Relaxed structures from a DFT study of Cl at the Σ7 (321)[-111] symmetric tilt grain boundary in fcc Rh

They can include metastable forms and reference structures, such as a clean host or a free molecule. Learned potentials proposed many of the starting structures, and made any amorphous part.

A periodic cell (1 Cl and 143 Rh atoms), relaxed in r2SCAN with the first 24 atoms held:
144
Lattice="8.7772 -4.1051 0 2.1943 8.2103 0 0 0 24.8754" pbc="T T T"
Rh 4.859 -0.434 0.525
Rh 2.664 3.671 0.525
Rh 9.247 3.671 0.525
Rh 2.851 1.184 0.847
Rh 9.433 1.184 0.847
Rh 7.239 5.289 0.847
Rh 9.316 -1.677 1.377
Rh 7.122 2.428 1.377
Rh 4.928 6.534 1.377
Rh 0.515 -0.152 1.903
Rh 7.097 -0.152 1.903
Rh 4.903 3.953 1.903
Rh 3.806 -0.152 22.973
Rh 1.611 3.953 22.973
Rh 8.194 3.953 22.973
Rh 6.025 -1.676 23.498
Rh 3.831 2.429 23.498
Rh 10.413 2.429 23.498
Rh 8.336 -2.921 24.029
Rh 6.142 1.184 24.029
Rh 3.947 5.289 24.029
Rh 1.568 -0.434 24.351
Rh 8.15 -0.434 24.351
Rh 5.956 3.671 24.351
Rh 7.135 -2.772 2.423
Rh 4.942 1.331 2.423
Rh 2.749 5.441 2.422
Rh 4.928 -1.331 2.945
Rh 2.733 2.772 2.943
Rh 9.318 2.776 2.946
Rh 2.73 0.141 3.403
Rh 9.312 0.14 3.405
Rh 7.122 4.246 3.408
Rh 0.547 1.612 3.934
Rh 7.133 1.615 3.932
Rh 4.941 5.719 3.934
Rh 7.134 -1.029 4.44
Rh 4.942 3.08 4.437
Rh 2.746 7.183 4.445
Rh 2.745 4.535 4.942
Rh 4.951 0.434 4.966
Rh 9.33 4.539 4.972
Rh 4.945 -2.214 5.466
Rh 2.747 1.898 5.465
Rh 9.325 1.895 5.46
Rh 2.75 -0.728 5.929
Rh 9.315 -0.741 5.944
Rh 7.128 3.36 5.953
Rh 7.135 0.736 6.479
Rh 0.553 0.752 6.49
Rh 4.959 4.838 6.473
Rh 2.729 6.339 6.917
Rh 7.128 -1.893 6.977
Rh 4.939 2.192 6.966
Rh 2.733 3.624 7.447
Rh 4.926 -0.442 7.476
Rh 9.317 3.661 7.497
Rh 2.736 1.023 7.997
Rh 9.27 1.018 8.02
Rh 7.148 5.127 7.999
Rh 9.315 -1.592 8.522
Rh 7.114 2.492 8.509
Rh 4.991 6.623 8.497
Rh 7.126 -0.136 9.041
Rh 4.972 3.927 9.04
Rh 0.533 -0.093 9.07
Cl 3.023 5.445 9.076
Rh 7.135 -2.767 9.51
Rh 4.93 1.325 9.502
Rh 4.938 -1.325 10.017
Rh 9.286 2.78 10.035
Rh 2.702 2.729 10.06
Rh 2.759 0.15 10.57
Rh 9.319 0.145 10.571
Rh 7.153 4.266 10.558
Rh 0.541 1.68 11.094
Rh 7.127 1.682 11.075
Rh 5.008 5.825 11.162
Rh 6.996 -1.19 11.621
Rh 4.808 2.937 11.603
Rh 2.635 7.038 11.613
Rh 2.822 4.579 11.838
Rh 5.004 0.44 11.923
Rh 9.393 4.533 11.926
Rh 1.728 0.447 12.98
Rh 8.304 0.43 12.97
Rh 6.134 4.525 12.995
Rh 3.742 -1.176 13.321
Rh 8.124 2.91 13.297
Rh 1.57 2.961 13.296
Rh 6.049 -2.429 13.836
Rh 3.848 1.672 13.83
Rh 1.662 5.769 13.801
Rh 6.066 0.151 14.345
Rh 3.861 4.265 14.311
Rh 10.454 4.255 14.345
Rh 8.235 -1.335 14.864
Rh 6.031 2.769 14.875
Rh 3.836 6.88 14.87
Rh 1.654 1.334 15.393
Rh 8.24 1.325 15.394
Rh 6.043 5.431 15.402
Rh 3.851 -0.142 15.861
Rh 1.661 3.964 15.853
Rh 8.242 3.961 15.856
Rh 6.04 -1.613 16.382
Rh 3.843 2.493 16.378
Rh 10.425 2.489 16.374
Rh 8.228 -3.081 16.882
Rh 6.033 1.024 16.885
Rh 3.84 5.126 16.877
Rh 1.643 -0.437 17.409
Rh 8.226 -0.437 17.408
Rh 6.031 3.667 17.411
Rh 1.643 2.211 17.912
Rh 8.226 2.208 17.91
Rh 6.031 6.314 17.912
Rh 3.846 0.74 18.395
Rh 1.652 4.845 18.39
Rh 8.235 4.844 18.393
Rh 6.03 -0.743 18.931
Rh 3.835 3.364 18.929
Rh 10.418 3.362 18.927
Rh 8.233 -2.212 19.412
Rh 6.038 1.892 19.413
Rh 3.844 5.999 19.41
Rh 1.649 0.434 19.913
Rh 8.232 0.433 19.914
Rh 6.038 4.539 19.915
Rh 3.842 -1.026 20.437
Rh 1.648 3.079 20.437
Rh 8.231 3.078 20.438
Rh 6.033 -2.493 20.943
Rh 3.84 1.613 20.944
Rh 1.645 5.718 20.942
Rh 6.023 0.14 21.471
Rh 3.828 4.246 21.468
Rh 10.411 4.245 21.468
Rh 8.219 -1.332 21.931
Rh 6.025 2.775 21.931
Rh 3.83 6.878 21.931
Rh 1.649 1.332 22.452
Rh 8.232 1.332 22.452
Rh 6.037 5.438 22.453

A periodic cell (1 Cl and 144 Rh atoms), relaxed in r2SCAN with the first 24 atoms held:
145
Lattice="8.7772 -4.1051 0 2.1943 8.2103 0 0 0 24.8754" pbc="T T T"
Rh 4.859 -0.434 0.525
Rh 2.664 3.671 0.525
Rh 9.247 3.671 0.525
Rh 2.851 1.184 0.847
Rh 9.433 1.184 0.847
Rh 7.239 5.289 0.847
Rh 9.316 -1.677 1.377
Rh 7.122 2.428 1.377
Rh 4.928 6.534 1.377
Rh 0.515 -0.152 1.903
Rh 7.097 -0.152 1.903
Rh 4.903 3.953 1.903
Rh 3.806 -0.152 22.973
Rh 1.611 3.953 22.973
Rh 8.194 3.953 22.973
Rh 6.025 -1.676 23.498
Rh 3.831 2.429 23.498
Rh 10.413 2.429 23.498
Rh 8.336 -2.921 24.029
Rh 6.142 1.184 24.029
Rh 3.947 5.289 24.029
Rh 1.568 -0.434 24.351
Rh 8.15 -0.434 24.351
Rh 5.956 3.671 24.351
Rh 7.138 -2.768 2.401
Rh 4.948 1.339 2.398
Rh 2.752 5.445 2.398
Rh 4.932 -1.331 2.927
Rh 2.738 2.779 2.927
Rh 9.322 2.78 2.931
Rh 2.739 0.147 3.373
Rh 9.32 0.149 3.385
Rh 7.129 4.249 3.386
Rh 0.553 1.625 3.897
Rh 7.14 1.62 3.913
Rh 4.944 5.719 3.9
Rh 7.142 -1.021 4.413
Rh 4.949 3.082 4.411
Rh 2.755 7.191 4.415
Rh 4.952 0.438 4.92
Rh 2.755 4.551 4.919
Rh 9.338 4.554 4.931
Rh 4.952 -2.204 5.433
Rh 2.759 1.9 5.418
Rh 9.34 1.906 5.429
Rh 2.756 -0.732 5.883
Rh 9.331 -0.727 5.907
Rh 7.14 3.373 5.915
Rh 0.568 0.761 6.42
Rh 7.152 0.751 6.447
Rh 4.96 4.853 6.432
Rh 7.142 -1.881 6.933
Rh 4.949 2.212 6.916
Rh 2.756 6.332 6.911
Rh 4.956 -0.424 7.408
Rh 2.751 3.683 7.395
Rh 9.329 3.685 7.419
Rh 2.766 1.037 7.931
Rh 9.345 1.043 7.946
Rh 7.154 5.139 7.949
Rh 9.334 -1.592 8.428
Rh 7.146 2.497 8.445
Rh 4.963 6.628 8.404
Rh 0.575 -0.102 8.895
Rh 4.953 3.945 8.932
Rh 7.171 -0.127 8.989
Rh 4.975 1.318 9.438
Rh 2.787 5.479 9.41
Rh 7.164 -2.754 9.457
Rh 5 -1.277 9.944
Rh 2.761 2.733 9.87
Rh 9.312 2.781 9.942
Rh 2.772 0.15 10.513
Rh 9.292 0.165 10.482
Rh 7.202 4.245 10.487
Rh 5.162 5.724 10.786
Rh 0.578 1.698 11.037
Rh 7.162 1.689 11.061
Rh 2.603 7.316 11.286
Rh 4.938 2.959 11.503
Rh 7.023 -1.159 11.584
Cl 2.591 4.086 11.727
Rh 5.011 0.456 11.893
Rh 9.368 4.551 11.899
Rh 3.838 5.877 12.756
Rh 1.741 0.405 12.988
Rh 8.299 0.438 12.998
Rh 6.139 4.557 12.968
Rh 8.151 2.931 13.346
Rh 3.837 -1.101 13.421
Rh 1.58 2.977 13.424
Rh 6.067 -2.435 13.85
Rh 3.875 1.661 13.86
Rh 1.616 5.727 13.996
Rh 10.451 4.252 14.342
Rh 6.063 0.153 14.367
Rh 3.852 4.177 14.552
Rh 8.222 -1.337 14.903
Rh 6.04 2.759 14.908
Rh 3.839 6.909 15.038
Rh 1.643 1.314 15.432
Rh 8.223 1.32 15.447
Rh 6.06 5.409 15.436
Rh 3.858 -0.15 15.932
Rh 8.243 3.957 15.883
Rh 1.644 3.933 15.961
Rh 6.041 -1.619 16.417
Rh 3.847 2.448 16.469
Rh 10.418 2.499 16.46
Rh 8.228 -3.083 16.911
Rh 6.028 1.01 16.929
Rh 3.848 5.119 16.982
Rh 8.223 -0.444 17.448
Rh 6.038 3.653 17.448
Rh 1.644 -0.432 17.496
Rh 8.226 2.206 17.947
Rh 1.642 2.194 17.959
Rh 6.036 6.303 17.951
Rh 1.647 4.839 18.449
Rh 8.238 4.839 18.417
Rh 3.846 0.712 18.461
Rh 6.03 -0.753 18.961
Rh 3.839 3.348 18.973
Rh 10.418 3.363 18.964
Rh 8.232 -2.219 19.439
Rh 6.038 1.883 19.445
Rh 3.847 5.992 19.46
Rh 8.229 0.43 19.941
Rh 6.042 4.53 19.942
Rh 1.647 0.434 19.978
Rh 3.841 -1.039 20.47
Rh 1.648 3.074 20.464
Rh 8.231 3.075 20.458
Rh 6.034 -2.499 20.962
Rh 3.839 1.607 20.977
Rh 1.642 5.719 20.97
Rh 6.024 0.136 21.488
Rh 3.831 4.242 21.491
Rh 10.41 4.246 21.494
Rh 8.217 -1.332 21.942
Rh 6.024 2.77 21.945
Rh 3.828 6.872 21.956
Rh 1.649 1.336 22.482
Rh 8.233 1.333 22.469
Rh 6.039 5.435 22.472

A slab (1 Cl and 144 Rh atoms, net moment 11 μB), relaxed in r2SCAN with the first 24 atoms held:
145
Lattice="8.7772 -4.1051 0 2.1943 8.2103 0 0 0 36.84" pbc="T T F"
Rh 3.808 -0.15 16.514
Rh 1.614 3.955 16.514
Rh 8.196 3.955 16.514
Rh 6.025 -1.67 17.04
Rh 3.83 2.435 17.04
Rh 10.413 2.435 17.04
Rh 8.342 -2.913 17.57
Rh 6.148 1.192 17.57
Rh 3.953 5.297 17.57
Rh 1.571 -0.426 17.893
Rh 8.153 -0.427 17.893
Rh 5.959 3.678 17.893
Rh 4.862 -0.426 18.942
Rh 2.667 3.678 18.942
Rh 9.25 3.678 18.942
Rh 2.856 1.192 19.265
Rh 9.439 1.192 19.265
Rh 7.245 5.297 19.265
Rh 9.316 -1.67 19.795
Rh 7.122 2.435 19.795
Rh 4.927 6.54 19.795
Rh 0.517 -0.15 20.321
Rh 7.099 -0.15 20.321
Rh 4.905 3.955 20.321
Rh 1.696 0.467 6.492
Rh 8.279 0.467 6.492
Rh 6.084 4.572 6.492
Rh 3.846 -1.025 6.951
Rh 1.651 3.08 6.951
Rh 8.234 3.08 6.951
Rh 6.037 -2.502 7.415
Rh 3.842 1.603 7.415
Rh 1.648 5.708 7.415
Rh 6.042 0.14 7.868
Rh 3.847 4.245 7.868
Rh 10.43 4.245 7.868
Rh 8.213 -1.348 8.345
Rh 6.019 2.757 8.345
Rh 3.825 6.862 8.345
Rh 1.635 1.313 8.911
Rh 8.218 1.313 8.911
Rh 6.024 5.418 8.911
Rh 3.848 -0.137 9.418
Rh 1.654 3.969 9.418
Rh 8.237 3.968 9.418
Rh 6.047 -1.597 9.921
Rh 3.852 2.508 9.921
Rh 10.435 2.508 9.921
Rh 8.237 -3.061 10.416
Rh 6.043 1.044 10.416
Rh 3.848 5.149 10.416
Rh 1.642 -0.428 10.938
Rh 8.224 -0.428 10.938
Rh 6.03 3.678 10.938
Rh 1.641 2.211 11.424
Rh 8.224 2.211 11.424
Rh 6.03 6.316 11.424
Rh 3.842 0.739 11.919
Rh 1.647 4.844 11.919
Rh 8.23 4.844 11.919
Rh 6.028 -0.746 12.453
Rh 3.834 3.36 12.453
Rh 10.417 3.36 12.453
Rh 8.234 -2.212 12.944
Rh 6.04 1.893 12.944
Rh 3.845 5.998 12.944
Rh 1.651 0.436 13.453
Rh 8.234 0.436 13.453
Rh 6.04 4.541 13.453
Rh 3.846 -1.023 13.972
Rh 1.651 3.082 13.972
Rh 8.234 3.082 13.973
Rh 6.037 -2.489 14.482
Rh 3.843 1.617 14.482
Rh 1.649 5.722 14.482
Rh 6.024 0.141 15.004
Rh 3.829 4.246 15.003
Rh 10.412 4.246 15.004
Rh 8.221 -1.332 15.466
Rh 6.026 2.773 15.466
Rh 3.832 6.878 15.466
Rh 1.653 1.333 15.986
Rh 8.236 1.332 15.987
Rh 6.041 5.438 15.987
Rh 7.138 -2.773 20.847
Rh 4.944 1.333 20.849
Rh 2.751 5.439 20.847
Rh 4.93 -1.332 21.369
Rh 2.735 2.775 21.369
Rh 9.319 2.773 21.369
Rh 2.731 0.141 21.828
Rh 9.316 0.143 21.831
Rh 7.12 4.246 21.83
Rh 0.552 1.619 22.348
Rh 7.135 1.617 22.352
Rh 4.94 5.723 22.356
Rh 7.138 -1.022 22.863
Rh 4.943 3.084 22.864
Rh 2.748 7.184 22.865
Rh 4.942 0.437 23.382
Rh 2.747 4.541 23.388
Rh 9.33 4.54 23.381
Rh 4.943 -2.214 23.89
Rh 2.749 1.896 23.893
Rh 9.332 1.893 23.893
Rh 2.734 -0.748 24.378
Rh 9.321 -0.744 24.385
Rh 7.125 3.358 24.381
Rh 0.548 0.744 24.897
Rh 7.134 0.739 24.917
Rh 4.938 4.842 24.918
Rh 7.13 -1.894 25.409
Rh 4.932 2.21 25.413
Rh 2.74 6.321 25.419
Rh 4.934 -0.429 25.894
Rh 2.738 3.674 25.907
Rh 9.327 3.683 25.893
Rh 2.746 1.029 26.402
Rh 9.335 1.046 26.419
Rh 7.14 5.149 26.417
Rh 9.341 -1.611 26.915
Rh 7.144 2.508 26.914
Rh 4.95 6.609 26.916
Rh 7.142 -0.137 27.417
Rh 4.945 3.966 27.418
Rh 0.56 -0.151 27.451
Rh 7.119 -2.794 27.923
Rh 4.92 1.308 27.923
Rh 2.729 5.419 27.934
Rh 4.921 -1.346 28.483
Rh 2.726 2.769 28.51
Rh 9.304 2.766 28.479
Rh 2.751 0.146 28.953
Rh 9.33 0.138 28.952
Rh 7.136 4.247 28.966
Rh 0.543 1.603 29.417
Rh 7.129 1.603 29.419
Rh 4.96 5.703 29.413
Rh 7.132 -1.017 29.879
Rh 4.95 3.071 29.881
Rh 2.744 7.219 29.93
Rh 4.982 0.464 30.342
Rh 9.335 4.604 30.347
Rh 2.8 4.535 30.364
Cl 2.599 6.167 32.057

A slab (1 Cl and 143 Rh atoms, net moment 10.7 μB), relaxed in r2SCAN with the first 24 atoms held:
144
Lattice="8.7772 -4.1051 0 2.1943 8.2103 0 0 0 36.84" pbc="T T F"
Rh 3.808 -0.15 16.514
Rh 1.614 3.955 16.514
Rh 8.196 3.955 16.514
Rh 6.025 -1.67 17.04
Rh 3.83 2.435 17.04
Rh 10.413 2.435 17.04
Rh 8.342 -2.913 17.57
Rh 6.148 1.192 17.57
Rh 3.953 5.297 17.57
Rh 1.571 -0.426 17.893
Rh 8.153 -0.427 17.893
Rh 5.959 3.678 17.893
Rh 4.862 -0.426 18.942
Rh 2.667 3.678 18.942
Rh 9.25 3.678 18.942
Rh 2.856 1.192 19.265
Rh 9.439 1.192 19.265
Rh 7.245 5.297 19.265
Rh 9.316 -1.67 19.795
Rh 7.122 2.435 19.795
Rh 4.927 6.54 19.795
Rh 0.517 -0.15 20.321
Rh 7.099 -0.15 20.321
Rh 4.905 3.955 20.321
Rh 1.696 0.467 6.492
Rh 8.278 0.467 6.492
Rh 6.084 4.572 6.492
Rh 3.846 -1.025 6.951
Rh 1.651 3.08 6.951
Rh 8.234 3.08 6.951
Rh 6.037 -2.502 7.415
Rh 3.842 1.603 7.415
Rh 1.648 5.708 7.415
Rh 6.042 0.14 7.868
Rh 3.847 4.246 7.868
Rh 10.43 4.245 7.868
Rh 8.213 -1.348 8.345
Rh 6.019 2.757 8.345
Rh 3.825 6.862 8.345
Rh 1.635 1.313 8.911
Rh 8.218 1.313 8.911
Rh 6.023 5.418 8.911
Rh 3.848 -0.137 9.418
Rh 1.654 3.969 9.418
Rh 8.237 3.969 9.418
Rh 6.047 -1.597 9.921
Rh 3.852 2.508 9.921
Rh 10.435 2.508 9.921
Rh 8.237 -3.061 10.416
Rh 6.043 1.044 10.416
Rh 3.848 5.149 10.416
Rh 1.641 -0.428 10.938
Rh 8.224 -0.428 10.938
Rh 6.03 3.678 10.938
Rh 1.641 2.211 11.424
Rh 8.224 2.211 11.424
Rh 6.03 6.316 11.424
Rh 3.841 0.739 11.919
Rh 1.647 4.844 11.919
Rh 8.23 4.844 11.919
Rh 6.028 -0.746 12.453
Rh 3.834 3.36 12.453
Rh 10.417 3.36 12.453
Rh 8.234 -2.212 12.944
Rh 6.04 1.893 12.944
Rh 3.845 5.998 12.944
Rh 1.651 0.436 13.453
Rh 8.234 0.436 13.453
Rh 6.04 4.541 13.453
Rh 3.846 -1.022 13.972
Rh 1.652 3.083 13.972
Rh 8.234 3.082 13.972
Rh 6.037 -2.488 14.482
Rh 3.843 1.617 14.482
Rh 1.649 5.722 14.482
Rh 6.023 0.141 15.004
Rh 3.83 4.246 15.003
Rh 10.412 4.246 15.004
Rh 8.221 -1.332 15.466
Rh 6.027 2.773 15.466
Rh 3.832 6.878 15.466
Rh 1.653 1.333 15.986
Rh 8.236 1.333 15.987
Rh 6.041 5.438 15.987
Rh 7.139 -2.772 20.847
Rh 4.946 1.335 20.848
Rh 2.75 5.439 20.847
Rh 4.927 -1.331 21.366
Rh 2.737 2.776 21.368
Rh 9.319 2.774 21.366
Rh 2.733 0.143 21.828
Rh 9.316 0.142 21.829
Rh 7.119 4.249 21.834
Rh 0.553 1.617 22.348
Rh 7.135 1.619 22.35
Rh 4.94 5.722 22.358
Rh 7.138 -1.024 22.858
Rh 4.941 3.084 22.868
Rh 2.747 7.181 22.873
Rh 4.944 0.439 23.381
Rh 2.749 4.54 23.387
Rh 9.332 4.537 23.379
Rh 4.94 -2.213 23.886
Rh 2.75 1.895 23.895
Rh 9.328 1.886 23.89
Rh 2.738 -0.731 24.378
Rh 9.324 -0.745 24.38
Rh 7.125 3.357 24.38
Rh 0.554 0.74 24.917
Rh 7.131 0.736 24.909
Rh 4.941 4.852 24.921
Rh 7.132 -1.9 25.399
Rh 4.936 2.21 25.42
Rh 2.746 6.32 25.404
Rh 4.939 -0.441 25.882
Rh 2.745 3.686 25.904
Rh 9.326 3.672 25.887
Rh 2.757 1.027 26.419
Rh 9.34 1.044 26.422
Rh 7.138 5.144 26.414
Rh 9.344 -1.594 26.901
Rh 7.149 2.503 26.91
Rh 4.946 6.595 26.956
Rh 7.118 -0.151 27.404
Rh 0.56 -0.149 27.416
Rh 4.939 3.977 27.433
Rh 7.123 -2.802 27.91
Rh 4.925 1.332 27.94
Rh 2.724 5.401 27.983
Rh 4.926 -1.343 28.472
Rh 2.741 2.792 28.462
Rh 9.324 2.752 28.48
Rh 9.317 0.125 28.913
Rh 7.161 4.244 28.943
Rh 2.753 0.156 28.969
Rh 0.56 1.632 29.396
Rh 7.145 1.586 29.409
Rh 4.912 5.726 29.448
Rh 7.137 -1.035 29.874
Rh 4.983 3.034 29.897
Rh 2.756 7.259 29.852
Rh 4.995 0.441 30.338
Rh 9.377 4.592 30.335
Cl 4.738 4.664 31.564

A slab (1 Cl and 144 Rh atoms, net moment 10.5 μB), relaxed in r2SCAN with the first 24 atoms held:
145
Lattice="8.7772 -4.1051 0 2.1943 8.2103 0 0 0 36.84" pbc="T T F"
Rh 3.808 -0.15 16.514
Rh 1.614 3.955 16.514
Rh 8.196 3.955 16.514
Rh 6.025 -1.67 17.04
Rh 3.83 2.435 17.04
Rh 10.413 2.435 17.04
Rh 8.342 -2.913 17.57
Rh 6.148 1.192 17.57
Rh 3.953 5.297 17.57
Rh 1.571 -0.426 17.893
Rh 8.153 -0.427 17.893
Rh 5.959 3.678 17.893
Rh 4.862 -0.426 18.942
Rh 2.667 3.678 18.942
Rh 9.25 3.678 18.942
Rh 2.856 1.192 19.265
Rh 9.439 1.192 19.265
Rh 7.245 5.297 19.265
Rh 9.316 -1.67 19.795
Rh 7.122 2.435 19.795
Rh 4.927 6.54 19.795
Rh 0.517 -0.15 20.321
Rh 7.099 -0.15 20.321
Rh 4.905 3.955 20.321
Rh 1.696 0.467 6.492
Rh 8.279 0.467 6.492
Rh 6.085 4.572 6.492
Rh 3.846 -1.025 6.951
Rh 1.652 3.08 6.951
Rh 8.235 3.08 6.951
Rh 6.037 -2.503 7.415
Rh 3.843 1.603 7.415
Rh 1.649 5.708 7.415
Rh 6.042 0.14 7.868
Rh 3.848 4.245 7.868
Rh 10.431 4.245 7.868
Rh 8.214 -1.348 8.345
Rh 6.02 2.757 8.345
Rh 3.825 6.862 8.345
Rh 1.635 1.313 8.911
Rh 8.218 1.313 8.911
Rh 6.024 5.418 8.911
Rh 3.849 -0.137 9.418
Rh 1.654 3.968 9.418
Rh 8.237 3.968 9.418
Rh 6.047 -1.598 9.921
Rh 3.853 2.508 9.921
Rh 10.436 2.508 9.921
Rh 8.237 -3.061 10.416
Rh 6.043 1.044 10.416
Rh 3.849 5.149 10.416
Rh 1.642 -0.428 10.938
Rh 8.225 -0.428 10.938
Rh 6.03 3.677 10.938
Rh 1.642 2.211 11.424
Rh 8.225 2.211 11.424
Rh 6.03 6.316 11.424
Rh 3.842 0.739 11.919
Rh 1.647 4.844 11.919
Rh 8.23 4.844 11.919
Rh 6.029 -0.746 12.453
Rh 3.834 3.359 12.453
Rh 10.417 3.359 12.453
Rh 8.234 -2.212 12.944
Rh 6.04 1.893 12.944
Rh 3.846 5.998 12.944
Rh 1.652 0.436 13.453
Rh 8.234 0.436 13.453
Rh 6.04 4.541 13.453
Rh 3.846 -1.023 13.972
Rh 1.652 3.082 13.972
Rh 8.235 3.082 13.973
Rh 6.037 -2.488 14.482
Rh 3.843 1.617 14.482
Rh 1.649 5.722 14.482
Rh 6.024 0.141 15.004
Rh 3.829 4.246 15.004
Rh 10.412 4.246 15.004
Rh 8.221 -1.332 15.466
Rh 6.026 2.773 15.466
Rh 3.832 6.878 15.466
Rh 1.653 1.333 15.987
Rh 8.236 1.332 15.987
Rh 6.041 5.438 15.987
Rh 7.138 -2.773 20.846
Rh 4.944 1.334 20.849
Rh 2.75 5.438 20.846
Rh 4.929 -1.331 21.367
Rh 2.735 2.774 21.369
Rh 9.319 2.773 21.368
Rh 2.732 0.142 21.832
Rh 9.316 0.143 21.828
Rh 7.12 4.247 21.83
Rh 0.552 1.615 22.351
Rh 7.136 1.618 22.352
Rh 4.939 5.722 22.352
Rh 7.138 -1.021 22.861
Rh 4.944 3.083 22.863
Rh 2.748 7.185 22.864
Rh 4.943 0.437 23.382
Rh 2.748 4.541 23.384
Rh 9.33 4.538 23.38
Rh 4.94 -2.213 23.889
Rh 2.748 1.893 23.892
Rh 9.333 1.893 23.894
Rh 2.735 -0.748 24.379
Rh 9.321 -0.742 24.382
Rh 7.126 3.361 24.383
Rh 0.549 0.74 24.907
Rh 7.135 0.743 24.917
Rh 4.939 4.843 24.918
Rh 7.126 -1.887 25.389
Rh 4.936 2.212 25.414
Rh 2.742 6.316 25.418
Rh 4.934 -0.427 25.893
Rh 2.739 3.674 25.895
Rh 9.327 3.687 25.893
Rh 2.749 1.039 26.419
Rh 9.339 1.045 26.422
Rh 7.145 5.153 26.42
Rh 9.331 -1.61 26.907
Rh 7.144 2.51 26.915
Rh 4.951 6.611 26.912
Rh 0.562 -0.15 27.444
Rh 7.139 -0.143 27.414
Rh 4.95 3.969 27.42
Rh 7.116 -2.796 27.934
Rh 4.924 1.305 27.924
Rh 2.732 5.421 27.942
Rh 4.919 -1.349 28.489
Rh 2.725 2.755 28.485
Rh 9.304 2.764 28.46
Rh 2.751 0.14 28.96
Rh 9.33 0.144 28.957
Rh 7.147 4.25 28.972
Rh 0.538 1.624 29.4
Rh 7.131 1.594 29.415
Rh 4.936 5.702 29.417
Rh 7.137 -1.021 29.875
Rh 4.951 3.072 29.879
Rh 2.77 7.168 29.941
Rh 4.984 0.469 30.343
Rh 2.801 4.525 30.344
Rh 9.352 4.572 30.376
Cl 10.534 3.437 32.06

A slab (1 Cl and 143 Rh atoms, net moment 9.8 μB), relaxed in r2SCAN with the first 24 atoms held:
144
Lattice="8.7772 -4.1051 0 2.1943 8.2103 0 0 0 36.84" pbc="T T F"
Rh 3.808 -0.15 16.514
Rh 1.614 3.955 16.514
Rh 8.196 3.955 16.514
Rh 6.025 -1.67 17.04
Rh 3.83 2.435 17.04
Rh 10.413 2.435 17.04
Rh 8.342 -2.913 17.57
Rh 6.148 1.192 17.57
Rh 3.953 5.297 17.57
Rh 1.571 -0.426 17.893
Rh 8.153 -0.427 17.893
Rh 5.959 3.678 17.893
Rh 4.862 -0.426 18.942
Rh 2.667 3.678 18.942
Rh 9.25 3.678 18.942
Rh 2.856 1.192 19.265
Rh 9.439 1.192 19.265
Rh 7.245 5.297 19.265
Rh 9.316 -1.67 19.795
Rh 7.122 2.435 19.795
Rh 4.927 6.54 19.795
Rh 0.517 -0.15 20.321
Rh 7.099 -0.15 20.321
Rh 4.905 3.955 20.321
Rh 1.697 0.466 6.492
Rh 8.28 0.466 6.492
Rh 6.086 4.571 6.492
Rh 3.847 -1.026 6.951
Rh 1.653 3.079 6.951
Rh 8.236 3.079 6.951
Rh 6.038 -2.503 7.415
Rh 3.844 1.602 7.415
Rh 1.65 5.707 7.415
Rh 6.043 0.14 7.868
Rh 3.849 4.245 7.868
Rh 10.432 4.245 7.868
Rh 8.215 -1.349 8.345
Rh 6.02 2.756 8.345
Rh 3.826 6.861 8.345
Rh 1.636 1.313 8.911
Rh 8.219 1.313 8.911
Rh 6.025 5.418 8.911
Rh 3.85 -0.137 9.418
Rh 1.655 3.968 9.418
Rh 8.238 3.968 9.418
Rh 6.048 -1.598 9.921
Rh 3.854 2.507 9.921
Rh 10.437 2.507 9.922
Rh 8.238 -3.061 10.416
Rh 6.044 1.044 10.416
Rh 3.85 5.149 10.416
Rh 1.643 -0.428 10.938
Rh 8.226 -0.428 10.938
Rh 6.031 3.677 10.938
Rh 1.643 2.211 11.424
Rh 8.226 2.211 11.424
Rh 6.031 6.316 11.424
Rh 3.843 0.738 11.919
Rh 1.648 4.843 11.919
Rh 8.231 4.843 11.919
Rh 6.029 -0.746 12.453
Rh 3.835 3.359 12.453
Rh 10.418 3.359 12.453
Rh 8.235 -2.213 12.944
Rh 6.04 1.893 12.944
Rh 3.846 5.998 12.944
Rh 1.652 0.436 13.453
Rh 8.235 0.436 13.453
Rh 6.041 4.541 13.453
Rh 3.846 -1.023 13.972
Rh 1.652 3.082 13.972
Rh 8.235 3.082 13.973
Rh 6.038 -2.489 14.482
Rh 3.843 1.616 14.482
Rh 1.649 5.722 14.482
Rh 6.024 0.14 15.003
Rh 3.83 4.246 15.003
Rh 10.413 4.246 15.004
Rh 8.221 -1.332 15.466
Rh 6.026 2.773 15.466
Rh 3.833 6.878 15.466
Rh 1.653 1.333 15.987
Rh 8.236 1.332 15.987
Rh 6.041 5.438 15.987
Rh 7.139 -2.772 20.844
Rh 4.944 1.335 20.848
Rh 2.752 5.437 20.848
Rh 4.93 -1.33 21.368
Rh 2.734 2.773 21.369
Rh 9.318 2.772 21.367
Rh 2.733 0.145 21.831
Rh 9.315 0.141 21.827
Rh 7.12 4.248 21.83
Rh 7.135 1.617 22.349
Rh 0.549 1.611 22.36
Rh 4.941 5.727 22.355
Rh 7.135 -1.024 22.863
Rh 4.942 3.084 22.862
Rh 2.748 7.187 22.857
Rh 4.942 0.439 23.383
Rh 2.75 4.543 23.384
Rh 9.327 4.536 23.379
Rh 4.94 -2.212 23.892
Rh 2.75 1.903 23.904
Rh 9.335 1.893 23.888
Rh 2.734 -0.742 24.377
Rh 9.322 -0.748 24.375
Rh 7.123 3.361 24.377
Rh 0.55 0.74 24.908
Rh 7.135 0.735 24.915
Rh 4.94 4.847 24.918
Rh 7.13 -1.894 25.391
Rh 4.942 2.216 25.416
Rh 2.743 6.32 25.416
Rh 4.935 -0.423 25.895
Rh 2.745 3.675 25.902
Rh 9.325 3.68 25.885
Rh 2.746 1.044 26.416
Rh 9.341 1.043 26.399
Rh 7.151 5.152 26.425
Rh 9.347 -1.601 26.908
Rh 7.127 2.496 26.904
Rh 4.946 6.62 26.915
Rh 7.144 -0.152 27.422
Rh 4.949 3.972 27.42
Rh 0.564 -0.16 27.462
Rh 7.127 -2.803 27.941
Rh 4.921 1.325 27.928
Rh 2.725 5.459 27.939
Rh 9.288 2.759 28.4
Rh 4.924 -1.347 28.487
Rh 2.725 2.789 28.546
Rh 2.755 0.146 28.922
Rh 9.334 0.149 28.932
Rh 7.158 4.244 28.972
Rh 0.55 1.622 29.382
Rh 7.123 1.603 29.416
Rh 4.958 5.707 29.38
Rh 7.133 -1.043 29.872
Rh 4.932 3.105 29.886
Rh 4.985 0.463 30.338
Rh 9.671 4.304 30.306
Rh 2.791 4.708 30.342
Cl 1.901 6.622 31.494
